Relaxed structures: P4/mmm MnIr(110) on Pcca BiGaO3(001)

2 cells of MnIr(110) on 1 of BiGaO3(001), with [1-1-1] along [010]; the film is strained by +4.6% and −4.1% in the plane and −0.2% along its normal. The learned potential PET-MAD placed the film on the substrate, for up to three pairs of terminations. DFT then relaxed up to 6 Å on each side of the interface, with the rest of the substrate held and the rest of the film rigid, and the same atoms of each slab alone.

The interface (8 Bi, 8 Ga, 12 Ir, 12 Mn and 24 O atoms), relaxed in r2SCAN+rVV10:
64
Lattice="5.1431 0 0 0 5.4134 0 0 0 44.8" pbc="T T F"
O 3.397 3.028 7.179
Bi 4.869 4.145 8.19
Ga 2.709 2.04 8.52
O 0.915 2.176 8.837
O 3.631 0.543 9.109
O 3.619 3.261 9.805
O 0.881 4.848 10.3
Bi 5.062 1.34 10.607
Ga 2.452 4.161 10.95
O 1.88 2.678 11.964
O 3.313 5.403 12.023
Ga 2.572 1.353 13.076
Bi 0 4.06 13.341
O 1.187 0.512 13.963
O 3.956 2.194 13.963
O 1.187 3.219 14.97
O 3.956 4.901 14.97
Bi 0 1.353 15.591
Ga 2.572 4.06 15.857
O 1.854 0 16.936
O 3.289 2.707 16.936
Ga 2.572 1.353 18.015
Bi 0 4.06 18.28
O 3.956 0.512 18.901
O 1.187 2.194 18.901
O 3.956 3.219 19.909
O 1.187 4.901 19.909
Bi 0 1.353 20.53
Ga 2.572 4.06 20.796
O 3.315 0.004 21.864
O 1.914 2.699 21.884
Ga 2.49 1.268 22.955
Bi 4.993 3.941 23.224
O 0.883 0.523 23.532
O 3.545 2.239 24.145
O 3.687 4.893 24.62
O 0.946 3.233 24.998
Bi 5.008 1.182 25.393
Ga 2.625 3.764 25.714
O 1.947 0.096 26.55
Mn 0.582 3.156 27.947
Mn 3.129 0.49 27.981
Ir 0.554 0.417 28.103
Ir 3.17 3.124 28.082
Ir 4.412 1.742 29.944
Ir 1.853 4.454 29.934
Mn 1.847 1.763 29.994
Mn 4.426 4.49 29.978
Ir 0.566 0.41 31.903
Mn 3.141 0.422 31.898
Mn 0.558 3.114 31.894
Ir 3.132 3.133 31.897
Mn 1.852 1.771 33.827
Ir 4.423 1.771 33.827
Ir 1.852 4.478 33.827
Mn 4.423 4.478 33.827
Ir 0.566 0.418 35.751
Mn 3.138 0.418 35.751
Mn 0.566 3.125 35.751
Ir 3.138 3.125 35.751
Mn 1.852 1.771 37.676
Ir 4.423 1.771 37.676
Ir 1.852 4.478 37.676
Mn 4.423 4.478 37.676

The strained slab of P4/mmm MnIr(110) alone (12 Ir and 12 Mn atoms), relaxed in r2SCAN+rVV10:
24
Lattice="5.1431 0 0 0 5.4134 0 0 0 23.04" pbc="T T F"
Ir 0.554 0.391 6.75
Mn 3.125 0.391 6.657
Mn 0.554 3.098 6.657
Ir 3.125 3.098 6.75
Mn 1.839 1.744 8.633
Ir 4.411 1.744 8.617
Ir 1.839 4.451 8.617
Mn 4.411 4.451 8.633
Ir 0.554 0.391 10.554
Mn 3.125 0.391 10.556
Mn 0.554 3.098 10.556
Ir 3.125 3.098 10.554
Mn 1.839 1.744 12.482
Ir 4.411 1.744 12.482
Ir 1.839 4.451 12.482
Mn 4.411 4.451 12.482
Ir 0.554 0.391 14.407
Mn 3.125 0.391 14.407
Mn 0.554 3.098 14.407
Ir 3.125 3.098 14.407
Mn 1.839 1.744 16.331
Ir 4.411 1.744 16.331
Ir 1.839 4.451 16.331
Mn 4.411 4.451 16.331
